Relaxed structures from a DFT study of interstitial H in amorphous Ga-Zn oxide (Ga:Zn = 1:1)

They can include metastable forms and reference structures, such as a clean host or a free molecule. Learned potentials proposed many of the starting structures, and made any amorphous part.

A periodic cell (Ga36HO90Zn36, charge +1), relaxed in HSE06:
163
Lattice="12.5286 0 0 0 12.5286 0 0 0 12.5286" pbc="T T T"
Ga 11.92 6.256 0.046
Zn 10.682 9.851 0.03
Zn 9.12 4.58 0.095
Ga 2.574 7.368 0.101
O 8.823 9.98 0.088
O 2.392 2.682 0.249
O 1.515 8.959 0.298
Zn 1.89 10.853 0.338
O 4.455 0.632 0.472
O 7.406 1.163 0.467
O 3.297 5.531 0.517
O 9.883 2.808 0.585
Ga 11.739 3.015 0.558
O 4.183 8.43 0.652
O 5.556 3.877 1.036
O 12.364 4.762 1.099
O 11.316 7.718 1.053
O 12.078 10.501 1.144
Ga 6.878 6.471 1.429
Ga 7.752 9.777 1.578
Zn 6.195 2.243 1.747
O 7.893 7.938 1.696
Ga 0.293 8.773 1.655
Zn 8.982 1.432 1.755
O 8.402 5.384 1.754
O 12.339 1.956 1.921
Zn 9.675 7.234 2.05
Zn 11.929 12.293 1.969
Ga 4.249 4.775 2.062
O 1.592 7.056 2.077
Ga 4.252 9.561 2.07
O 5.987 10.204 2.135
O 9.987 12.436 2.146
Zn 1.75 2.343 2.202
O 3.054 10.979 2.177
Zn 4.145 0.131 2.39
Ga 1.106 5.32 2.405
O 5.429 6.31 2.538
O 2.516 4.189 2.675
O 5.959 0.678 2.938
O 7.869 2.573 2.997
O 8.468 10.256 3.203
O 3.068 1.448 3.273
Ga 8.512 4.296 3.335
Zn 11.219 2.612 3.531
O 0.662 9.13 3.456
O 5.068 3.812 3.599
O 10.284 4.242 3.618
O 0.464 12.208 3.569
O 3.958 8.686 3.721
Zn 6.526 11.21 3.722
O 10.283 7.505 3.844
Zn 1.76 10.858 3.759
Ga 9.564 11.76 3.818
Ga 5.414 7.536 3.918
Zn 2.058 7.796 3.918
O 0.414 5.344 4.13
Ga 6.981 1.478 4.352
Ga 3.908 2.579 4.413
Zn 8.772 8.676 4.477
Zn 11.566 8.931 4.512
O 10.552 0.927 4.591
O 0.322 2.447 4.623
Zn 11.067 5.821 4.615
O 6.827 8.361 4.63
O 7.61 5.22 4.651
O 7.934 12.385 4.651
Ga 12.4 0.689 4.934
Ga 5.831 4.834 4.932
O 10.457 10.492 4.878
Ga 1.135 3.986 5.169
O 4.756 6.334 5.158
O 5.278 1.701 5.38
O 5.484 11.193 5.382
O 2.9 3.65 5.472
Zn 4.172 9.802 5.549
O 2.407 10.551 5.554
O 2.236 7.533 5.849
O 7.778 2.368 5.852
Zn 9.502 1.569 6.193
O 11.94 7.966 6.197
Zn 4.53 0.079 6.254
O 10.479 5.383 6.445
Zn 8.578 5.834 6.37
O 8.982 7.869 6.447
Zn 6.864 8.172 6.548
Zn 7.391 11.715 6.464
O 5.565 4.079 6.553
Ga 3.801 6.97 6.61
Zn 10.736 11.216 6.616
O 12.48 12.373 6.59
O 2.754 0.469 6.804
Ga 6.29 2.39 6.969
O 0.821 4.305 6.958
O 4.716 8.529 7.003
Ga 1.625 11.434 6.995
Ga 1.014 8.232 7.069
O 10.889 2.464 7.203
O 9.265 12.365 7.214
Ga 11.533 4.167 7.33
Zn 2.866 4.001 7.366
O 6.913 6.367 7.386
Ga 10.552 7.963 7.394
O 7.15 9.954 7.439
O 6.282 0.55 7.555
O 0.69 9.949 7.686
O 3.816 5.686 7.947
O 10.385 9.824 8.028
Zn 11.916 1.125 8.056
Ga 5.702 5.094 8.127
O 3.759 2.57 8.324
Ga 2.47 1.236 8.496
Ga 8.611 9.872 8.547
O 1.4 7.424 8.643
Zn 5.431 9.399 8.581
O 6.345 3.238 8.737
O 1.871 11.924 8.905
O 0.862 1.964 9.048
O 11.015 7.255 9.04
O 4.88 11.21 8.996
Zn 9.483 0.236 9.134
O 8.861 5.249 9.051
Zn 12.057 10.536 9.142
O 11.684 4.454 9.186
Zn 7.696 6.812 9.233
Ga 6.426 12.234 9.198
Zn 8.181 3.514 9.474
Zn 2.497 6.162 9.52
O 11.44 12.361 9.542
O 8.041 11.373 9.608
O 8.367 8.52 9.748
Ga 4.913 2.351 9.78
Ga 10.447 5.685 9.781
O 6.022 5.804 9.821
O 9.083 1.891 9.899
Ga 3.343 11.601 9.918
Ga 0.458 3.496 10.029
Zn 0.134 7.738 10.047
O 3.426 0.994 10.305
O 1.996 4.421 10.319
O 5.732 8.729 10.381
O 6.083 1 10.472
Zn 0.099 0.661 10.847
O 3.423 7.105 10.923
Ga 5.22 7.06 10.914
O 12.011 9.509 10.876
O 4.603 3.667 11.034
Zn 7.63 9.784 11.087
O 12.247 2.546 11.411
O 3.22 10.729 11.433
O 7.73 3.839 11.478
H 0.27 9.57 11.454
O 10.447 5.64 11.64
O 0.809 6.721 11.583
Zn 8.518 1.967 11.656
Ga 6.067 4.44 11.85
Zn 4.766 9.726 11.799
Ga 2.968 4.162 11.867
O 6.282 10.939 11.938
Ga 2.887 1.063 12.111
O 1.319 0.088 12.239
Ga 6.055 0.167 12.199
O 6.24 6.261 12.271

A periodic cell (Ga36HO90Zn36, charge +1), relaxed in r2SCAN:
163
Lattice="12.5286 0 0 0 12.5286 0 0 0 12.5286" pbc="T T T"
Ga 11.723 6.174 0.056
O 8.877 10.036 0.069
Zn 9.001 4.38 0.177
O 2.356 2.614 0.281
Ga 2.853 7.285 0.353
O 4.327 0.502 0.499
O 7.37 1.047 0.492
Ga 11.79 3.01 0.564
O 3.329 5.436 0.575
O 4.228 8.498 0.747
O 9.965 2.818 0.757
O 12.264 10.422 1.032
O 5.552 3.813 1.072
O 12.487 4.777 1.051
O 11.368 7.632 1.131
Ga 6.865 6.467 1.443
Ga 0.375 8.667 1.589
Ga 7.858 9.772 1.59
Zn 9.059 1.363 1.663
O 7.916 7.926 1.66
Zn 6.259 2.223 1.781
O 8.344 5.352 1.8
O 12.393 1.913 1.901
Zn 12.031 12.254 1.891
Zn 9.671 7.159 2.029
Ga 4.277 4.692 2.144
O 1.805 7.052 2.143
O 6.097 10.253 2.113
O 10.07 12.353 2.068
Ga 4.348 9.637 2.174
Zn 1.748 2.317 2.303
Ga 1.17 5.332 2.41
O 3.197 11.002 2.42
Zn 4.132 0.155 2.48
O 5.406 6.282 2.551
O 2.534 4.155 2.74
O 5.963 0.685 2.96
O 7.922 2.529 2.991
O 8.571 10.214 3.221
O 3.065 1.455 3.38
Zn 11.215 2.635 3.446
Ga 8.522 4.266 3.358
O 0.716 9.103 3.384
O 0.508 12.205 3.525
O 10.307 4.273 3.612
O 5.095 3.771 3.665
Zn 6.556 11.248 3.712
O 10.3 7.514 3.814
O 3.994 8.676 3.785
Zn 1.796 10.852 3.766
Ga 9.637 11.763 3.783
Ga 5.406 7.486 3.95
Zn 2.089 7.818 4.008
O 0.452 5.411 4.125
Ga 7.009 1.482 4.364
Zn 8.746 8.615 4.414
Zn 11.59 8.965 4.412
O 10.573 0.967 4.51
O 0.357 2.501 4.541
Ga 3.912 2.569 4.524
Zn 11.09 5.849 4.579
O 6.814 8.347 4.627
O 7.978 12.379 4.617
O 7.616 5.21 4.674
O 10.611 10.572 4.843
Ga 12.43 0.732 4.852
Ga 5.85 4.81 4.986
Ga 1.138 4.031 5.182
O 4.745 6.295 5.201
O 5.315 1.692 5.434
O 5.547 11.196 5.403
O 2.901 3.68 5.547
Zn 4.206 9.824 5.551
O 2.413 10.516 5.587
O 7.799 2.39 5.855
O 2.234 7.537 5.942
Zn 9.53 1.589 6.119
O 11.994 8.011 6.116
Zn 4.571 0.062 6.289
O 8.937 7.892 6.343
O 10.463 5.449 6.397
Zn 8.573 5.84 6.36
Zn 7.421 11.708 6.454
O 12.516 12.465 6.53
O 5.56 4.067 6.61
Zn 6.866 8.182 6.56
Zn 10.798 11.269 6.596
Ga 3.822 6.971 6.656
O 2.797 0.516 6.781
Ga 6.34 2.386 7.022
O 0.793 4.386 6.968
O 4.747 8.535 7.01
Ga 1.627 11.495 6.96
O 10.887 2.522 7.112
Ga 1.015 8.334 7.102
O 9.268 12.383 7.142
Ga 10.525 8.049 7.198
Ga 11.481 4.24 7.325
Zn 2.833 4.037 7.437
O 6.953 6.363 7.426
O 7.146 9.96 7.473
O 6.309 0.543 7.597
O 0.609 10.045 7.628
Zn 11.945 1.223 7.97
O 3.795 5.722 8.03
O 10.347 9.84 7.954
Ga 5.724 5.083 8.168
O 3.768 2.603 8.372
Ga 2.486 1.257 8.499
Zn 5.444 9.4 8.592
Ga 8.613 9.908 8.583
O 6.403 3.239 8.79
O 11.082 7.232 8.777
H 12.075 7.188 8.75
O 1.226 7.568 8.792
O 1.848 11.97 8.856
Zn 9.469 0.321 9.03
O 0.879 2.032 9.018
O 4.866 11.209 9.015
Zn 11.985 10.576 9.11
O 11.606 4.417 9.174
O 9.026 5.383 9.194
Ga 6.419 12.218 9.239
Zn 7.764 6.823 9.284
O 11.395 12.455 9.399
Zn 8.31 3.669 9.518
Zn 2.376 6.223 9.538
O 8.063 11.415 9.636
Ga 4.94 2.349 9.805
O 8.385 8.555 9.798
O 9.033 1.934 9.856
O 6.067 5.782 9.851
Ga 3.291 11.57 9.893
Ga 0.443 3.567 10.011
Ga 10.663 5.8 10.008
O 3.438 0.94 10.334
O 1.977 4.483 10.37
O 5.663 8.706 10.385
O 6.113 0.999 10.547
Zn 0.555 8.188 10.623
Zn 12.523 0.756 10.729
O 12.384 6.417 10.927
Ga 5.19 7.022 10.879
O 12.082 9.852 10.886
O 3.374 7.038 11.016
O 4.575 3.653 11.052
Zn 7.601 9.789 11.125
O 2.942 10.48 11.254
Zn 8.079 1.761 11.416
O 12.221 2.608 11.383
O 7.636 3.719 11.501
O 10.125 5.638 11.833
Zn 4.606 9.714 11.761
O 6.151 10.893 11.841
Ga 2.946 4.085 11.895
Ga 6.023 4.428 11.889
O 1.171 0.047 12.072
Ga 2.77 0.966 12.125
Zn 1.146 10.589 12.053
Ga 5.944 0.085 12.284
O 6.155 6.249 12.308
Zn 10.75 9.95 12.381
O 1.375 8.414 12.523

A periodic cell (Ga36HO90Zn36, charge +1), relaxed in HSE06:
163
Lattice="12.5286 0 0 0 12.5286 0 0 0 12.5286" pbc="T T T"
O 1.377 8.406 0.001
Ga 11.726 6.172 0.058
O 8.879 10.033 0.081
Zn 9.005 4.378 0.176
O 2.367 2.613 0.261
Ga 2.856 7.285 0.354
O 4.322 0.497 0.488
O 7.356 1.043 0.485
Ga 11.786 3.015 0.57
O 3.331 5.439 0.57
O 4.219 8.505 0.748
O 9.966 2.813 0.755
O 12.265 10.417 1.03
O 5.539 3.804 1.072
O 12.487 4.781 1.055
O 11.375 7.627 1.13
Ga 6.87 6.466 1.438
Zn 9.05 1.358 1.648
Ga 0.376 8.665 1.585
Ga 7.861 9.764 1.599
O 7.922 7.92 1.653
Zn 6.265 2.219 1.782
O 8.333 5.344 1.799
O 12.399 1.933 1.907
Zn 12.019 12.241 1.91
Zn 9.677 7.162 2.031
Ga 4.279 4.7 2.138
O 1.804 7.046 2.147
O 6.103 10.243 2.114
O 10.065 12.357 2.083
Ga 4.356 9.633 2.176
Zn 1.765 2.331 2.269
Ga 1.169 5.333 2.414
O 3.215 10.997 2.434
Zn 4.127 0.16 2.47
O 5.412 6.286 2.545
O 2.539 4.164 2.722
O 5.958 0.684 2.967
O 7.915 2.527 2.994
O 8.564 10.216 3.225
O 3.068 1.468 3.364
Ga 8.515 4.262 3.353
O 0.716 9.101 3.376
Zn 11.226 2.637 3.461
O 0.501 12.2 3.533
O 10.296 4.266 3.602
O 5.091 3.785 3.663
Zn 6.552 11.256 3.708
O 10.303 7.511 3.816
O 4.009 8.67 3.782
Zn 1.8 10.856 3.767
Ga 9.629 11.763 3.79
Ga 5.412 7.478 3.949
Zn 2.099 7.828 4.005
O 0.448 5.385 4.122
Ga 7.007 1.48 4.365
Zn 8.753 8.616 4.421
Zn 11.595 8.961 4.417
O 10.569 0.96 4.518
Ga 3.913 2.577 4.506
O 0.342 2.488 4.574
Zn 11.086 5.833 4.575
O 6.825 8.321 4.625
O 7.974 12.381 4.617
O 7.614 5.192 4.676
O 10.601 10.566 4.841
Ga 12.421 0.722 4.857
Ga 5.849 4.808 4.989
Ga 1.131 4.016 5.188
O 4.752 6.296 5.201
O 5.312 1.705 5.426
O 5.541 11.203 5.401
O 2.896 3.676 5.529
Zn 4.208 9.823 5.551
O 2.422 10.534 5.588
O 7.792 2.378 5.858
O 2.24 7.552 5.947
Zn 9.53 1.586 6.129
O 11.996 8.026 6.13
Zn 4.568 0.078 6.282
O 10.468 5.426 6.392
Zn 8.581 5.843 6.352
O 8.95 7.891 6.353
Zn 7.408 11.715 6.456
O 12.513 12.455 6.531
O 5.561 4.07 6.612
Ga 3.826 6.977 6.649
Zn 6.871 8.178 6.557
Zn 10.781 11.269 6.591
O 2.795 0.516 6.795
Ga 6.337 2.389 7.017
O 0.794 4.368 6.968
O 4.752 8.532 7.007
Ga 1.628 11.497 6.963
O 10.882 2.518 7.133
Ga 1.019 8.332 7.113
O 9.259 12.38 7.147
Ga 10.531 8.061 7.209
Ga 11.485 4.231 7.33
Zn 2.856 4.035 7.415
O 6.962 6.361 7.428
O 7.148 9.957 7.47
O 6.294 0.551 7.599
O 0.631 10.042 7.642
Zn 11.961 1.22 7.967
O 3.801 5.727 8.017
O 10.342 9.844 7.961
Ga 5.731 5.093 8.164
O 3.76 2.604 8.38
Ga 2.486 1.256 8.507
Zn 5.445 9.404 8.592
Ga 8.607 9.912 8.581
O 6.398 3.245 8.781
O 11.088 7.229 8.776
H 12.076 7.19 8.757
O 1.225 7.561 8.794
O 1.852 11.972 8.855
Zn 9.47 0.318 9.037
O 0.883 2.031 9.033
O 4.864 11.209 9.02
Zn 11.991 10.585 9.111
O 11.616 4.422 9.175
O 9.033 5.385 9.214
Ga 6.409 12.223 9.236
Zn 7.769 6.82 9.291
O 11.394 12.46 9.401
Zn 8.307 3.671 9.522
Zn 2.389 6.224 9.535
O 8.05 11.417 9.627
Ga 4.942 2.361 9.798
O 6.064 5.79 9.844
O 8.373 8.567 9.795
O 9.014 1.93 9.851
Ga 3.289 11.57 9.889
Ga 0.446 3.571 10.015
Ga 10.671 5.798 10.012
O 3.441 0.935 10.326
O 1.973 4.489 10.377
O 5.652 8.697 10.381
O 6.102 1.002 10.541
Zn 0.559 8.184 10.628
Zn 12.523 0.776 10.727
O 12.374 6.422 10.93
Ga 5.191 7.018 10.879
O 12.087 9.849 10.884
O 3.38 7.034 11.02
O 4.578 3.657 11.05
Zn 7.611 9.808 11.129
O 2.941 10.485 11.247
Zn 8.05 1.77 11.405
O 12.223 2.623 11.39
O 7.627 3.724 11.507
Zn 4.602 9.708 11.75
O 10.135 5.63 11.838
O 6.144 10.897 11.834
Ga 2.95 4.092 11.891
Ga 6.017 4.424 11.901
Zn 1.143 10.596 12.048
O 1.177 0.053 12.057
Ga 2.773 0.966 12.109
Ga 5.934 0.084 12.275
O 6.154 6.242 12.307
Zn 10.755 9.944 12.376

A periodic cell (Ga36HO90Zn36, charge -1), relaxed in r2SCAN:
163
Lattice="12.5286 0 0 0 12.5286 0 0 0 12.5286" pbc="T T T"
Ga 11.984 6.117 0.033
Zn 9.089 4.507 0.133
O 8.697 10.275 0.067
H 10.196 8.15 0.22
O 2.323 2.517 0.276
O 1.605 8.659 0.355
O 4.335 0.503 0.493
O 7.377 1.08 0.5
Ga 11.787 2.934 0.52
Ga 2.928 7.326 0.491
O 9.913 2.757 0.593
O 3.351 5.382 0.57
O 4.399 8.499 0.785
O 0.103 4.601 0.957
O 5.5 3.774 1.102
O 12.061 10.328 1.08
Ga 6.899 6.512 1.45
O 11.966 7.105 1.591
Ga 7.831 9.819 1.607
O 8.243 5.254 1.716
O 7.945 7.963 1.734
Ga 0.383 8.736 1.693
Zn 9.059 1.396 1.754
Zn 6.267 2.224 1.798
Zn 9.957 7.572 1.811
O 12.337 1.862 1.895
Zn 11.991 12.173 1.873
O 6.095 10.372 2.088
O 10.042 12.372 2.1
Ga 4.226 4.698 2.164
Ga 4.37 9.686 2.171
Zn 1.716 2.304 2.307
O 2.188 6.909 2.298
Ga 1.149 5.374 2.392
O 3.206 11.035 2.425
Zn 4.145 0.185 2.472
O 5.435 6.271 2.562
O 2.481 4.114 2.76
O 5.97 0.709 2.991
O 7.936 2.54 3.014
Ga 8.508 4.312 3.309
O 8.56 10.227 3.252
O 3.054 1.445 3.401
Zn 11.226 2.664 3.453
O 0.756 9.089 3.483
O 0.507 12.189 3.493
O 10.297 4.295 3.559
O 5.069 3.778 3.677
O 10.295 7.594 3.726
Zn 6.564 11.273 3.737
O 4.051 8.748 3.798
Zn 1.818 10.856 3.777
Ga 9.633 11.761 3.805
Ga 5.398 7.492 3.94
Zn 2.176 7.801 4.023
O 0.42 5.4 4.105
Ga 7.016 1.496 4.39
Zn 8.715 8.551 4.368
O 10.577 1.002 4.51
O 0.374 2.498 4.515
Ga 3.909 2.56 4.542
Zn 11.069 5.903 4.51
Zn 11.594 8.965 4.486
O 7.614 5.23 4.648
O 6.806 8.352 4.629
O 7.992 12.399 4.644
Ga 12.429 0.725 4.815
O 10.675 10.623 4.841
Ga 5.837 4.843 4.967
Ga 1.173 4.038 5.135
O 4.726 6.32 5.2
O 5.583 11.212 5.431
O 5.319 1.689 5.454
O 2.908 3.66 5.584
Zn 4.239 9.838 5.567
O 2.464 10.571 5.588
O 7.814 2.397 5.871
O 2.241 7.565 5.939
Zn 9.547 1.6 6.124
O 11.938 7.952 6.158
Zn 8.563 5.846 6.346
O 8.959 7.881 6.342
Zn 4.607 0.054 6.358
O 10.466 5.469 6.373
Zn 7.448 11.719 6.49
O 0.005 12.509 6.51
O 5.616 4.08 6.585
Zn 6.886 8.197 6.561
Zn 10.825 11.238 6.624
Ga 3.806 6.986 6.692
O 2.828 0.511 6.826
O 0.802 4.408 6.918
Ga 1.622 11.509 6.946
Ga 6.343 2.398 7.022
O 4.76 8.543 7.007
O 10.875 2.569 7.128
Ga 0.978 8.303 7.096
O 9.307 12.401 7.147
Ga 11.515 4.275 7.294
Ga 10.511 7.971 7.318
O 6.953 6.382 7.411
Zn 2.797 4.104 7.482
O 7.159 9.96 7.479
O 0.522 10.066 7.512
O 6.341 0.557 7.617
Zn 11.93 1.242 7.95
O 3.846 5.709 8.002
O 10.334 9.834 7.975
Ga 5.695 5.119 8.143
O 3.746 2.63 8.391
Ga 2.483 1.263 8.517
Zn 5.436 9.396 8.601
Ga 8.611 9.901 8.612
O 6.372 3.259 8.777
O 1.362 7.68 8.754
O 1.785 11.941 8.85
O 4.822 11.23 8.89
Zn 9.435 0.329 9.046
O 0.873 2.049 8.96
O 10.916 7.329 8.993
Zn 12.027 10.646 9.079
O 11.679 4.489 9.156
O 8.925 5.306 9.159
Zn 7.735 6.833 9.279
Ga 6.379 12.213 9.276
O 11.384 12.479 9.377
Zn 8.198 3.598 9.54
O 8.053 11.434 9.613
Ga 4.932 2.385 9.8
O 6.06 5.805 9.834
O 8.309 8.571 9.833
Ga 3.275 11.543 9.839
O 9.067 1.937 9.912
Ga 10.547 5.762 9.882
Ga 0.438 3.521 10.016
Zn 2.023 6.359 9.971
Zn 12.43 8.141 10.03
O 3.376 0.905 10.325
O 1.975 4.415 10.41
O 5.627 8.696 10.383
O 6.069 1.046 10.507
Zn 12.524 0.652 10.752
O 12.012 9.85 10.85
Ga 5.167 7 10.89
O 4.593 3.65 11.084
O 0.314 6.58 11.074
Zn 7.514 9.83 11.132
O 3.38 7.093 11.151
O 2.945 10.482 11.209
O 12.193 2.508 11.334
O 7.669 3.773 11.532
Zn 8.406 1.882 11.634
O 6.026 11.011 11.618
O 10.405 5.564 11.741
Zn 4.572 9.701 11.761
Ga 2.945 4.011 11.937
Ga 6.032 4.412 11.966
Zn 1.125 10.393 11.99
Ga 2.737 0.857 12.132
O 1.136 12.442 12.102
Ga 5.957 0.17 12.225
O 6.177 6.248 12.314
Zn 10.6 9.761 12.373

A periodic cell (Ga36HO90Zn36, charge -1), relaxed in HSE06:
163
Lattice="12.5286 0 0 0 12.5286 0 0 0 12.5286" pbc="T T T"
Ga 11.979 6.123 0.042
Zn 9.087 4.511 0.134
O 8.704 10.274 0.08
H 10.207 8.14 0.196
O 2.333 2.514 0.259
O 1.61 8.657 0.363
O 4.336 0.501 0.479
O 7.37 1.08 0.486
Ga 11.783 2.944 0.529
Ga 2.932 7.329 0.497
O 9.909 2.751 0.59
O 3.35 5.382 0.572
O 4.392 8.506 0.788
O 0.097 4.612 0.967
O 5.492 3.764 1.1
O 12.064 10.323 1.081
Ga 6.899 6.51 1.443
O 11.958 7.121 1.585
Ga 7.832 9.813 1.612
Zn 9.045 1.385 1.749
O 8.225 5.242 1.715
O 7.95 7.957 1.714
Ga 0.387 8.736 1.691
Zn 6.275 2.218 1.793
Zn 9.957 7.583 1.814
O 12.338 1.885 1.902
Zn 11.977 12.15 1.894
O 6.101 10.354 2.097
O 10.038 12.375 2.119
Ga 4.234 4.701 2.157
Ga 4.376 9.682 2.175
Zn 1.729 2.308 2.28
O 2.179 6.902 2.297
Ga 1.162 5.362 2.397
O 3.223 11.031 2.438
Zn 4.145 0.189 2.458
O 5.439 6.277 2.554
O 2.494 4.112 2.746
O 5.969 0.707 2.993
O 7.931 2.535 3.016
Ga 8.501 4.305 3.304
O 8.559 10.222 3.253
O 3.06 1.453 3.385
Zn 11.237 2.666 3.47
O 10.287 4.287 3.543
O 0.759 9.092 3.478
O 0.503 12.19 3.501
O 5.07 3.791 3.674
O 10.303 7.596 3.73
Zn 6.561 11.277 3.736
O 4.061 8.74 3.796
Zn 1.823 10.863 3.778
Ga 9.624 11.756 3.814
Ga 5.404 7.486 3.937
Zn 2.178 7.809 4.019
O 0.421 5.372 4.1
Ga 7.013 1.492 4.389
Zn 8.724 8.552 4.375
O 10.574 0.999 4.52
O 0.363 2.486 4.546
Ga 3.908 2.572 4.521
Zn 11.067 5.886 4.499
Zn 11.602 8.961 4.494
O 7.614 5.214 4.648
O 6.817 8.326 4.625
O 7.988 12.398 4.642
Ga 12.418 0.716 4.822
O 10.667 10.619 4.842
Ga 5.839 4.841 4.968
Ga 1.165 4.023 5.145
O 4.734 6.32 5.195
O 5.314 1.702 5.442
O 5.574 11.218 5.427
O 2.904 3.659 5.567
Zn 4.239 9.836 5.566
O 2.472 10.592 5.591
O 7.808 2.384 5.87
O 2.247 7.577 5.944
Zn 9.547 1.6 6.134
O 11.941 7.963 6.177
Zn 4.598 0.071 6.343
Zn 8.573 5.85 6.338
O 10.472 5.445 6.362
O 8.97 7.88 6.352
Zn 7.434 11.726 6.49
O 0.001 12.501 6.513
O 5.623 4.082 6.583
Zn 6.89 8.194 6.555
Zn 10.808 11.242 6.622
Ga 3.813 6.991 6.681
O 2.824 0.512 6.844
O 0.801 4.387 6.923
Ga 1.622 11.511 6.95
Ga 6.34 2.4 7.013
O 4.766 8.541 7.002
O 10.872 2.566 7.149
Ga 0.983 8.302 7.106
O 9.295 12.401 7.151
Ga 11.516 4.268 7.3
Ga 10.515 7.989 7.329
O 6.964 6.381 7.412
Zn 2.817 4.104 7.464
O 7.16 9.958 7.472
O 0.541 10.063 7.524
O 6.323 0.564 7.612
Zn 11.944 1.242 7.95
O 3.86 5.71 7.978
O 10.329 9.842 7.981
Ga 5.702 5.128 8.135
O 3.735 2.632 8.401
Ga 2.481 1.262 8.529
Zn 5.435 9.399 8.598
Ga 8.604 9.905 8.605
O 6.366 3.261 8.766
O 1.353 7.671 8.757
O 4.822 11.227 8.899
O 1.786 11.938 8.85
O 0.874 2.042 8.987
O 10.901 7.326 8.997
Zn 9.436 0.322 9.055
Zn 12.044 10.665 9.084
O 11.686 4.496 9.159
O 8.928 5.302 9.18
Zn 7.739 6.829 9.284
Ga 6.368 12.22 9.266
O 11.383 12.488 9.38
Zn 8.187 3.595 9.544
O 8.036 11.435 9.602
Ga 4.935 2.398 9.792
O 6.055 5.81 9.826
O 8.294 8.583 9.824
Ga 3.272 11.541 9.836
O 9.046 1.929 9.909
Ga 10.548 5.759 9.888
Ga 0.438 3.528 10.023
Zn 2.01 6.371 9.999
Zn 12.417 8.132 10.028
O 3.373 0.897 10.317
O 1.968 4.42 10.424
O 5.615 8.686 10.376
O 6.05 1.044 10.493
Zn 0.001 0.677 10.75
O 12.024 9.849 10.842
Ga 5.166 6.996 10.888
O 4.596 3.65 11.084
O 0.302 6.581 11.084
Zn 7.531 9.853 11.133
O 3.385 7.086 11.164
O 2.95 10.482 11.203
O 12.188 2.528 11.345
O 7.664 3.778 11.536
Zn 8.432 1.905 11.648
O 6.031 11.011 11.627
O 10.407 5.565 11.747
Zn 4.576 9.698 11.751
Ga 2.95 4.014 11.935
Ga 6.028 4.407 11.973
Zn 1.132 10.39 11.984
Ga 2.742 0.855 12.118
O 1.147 12.446 12.084
Ga 5.955 0.174 12.208
O 6.173 6.241 12.311
Zn 10.609 9.763 12.365
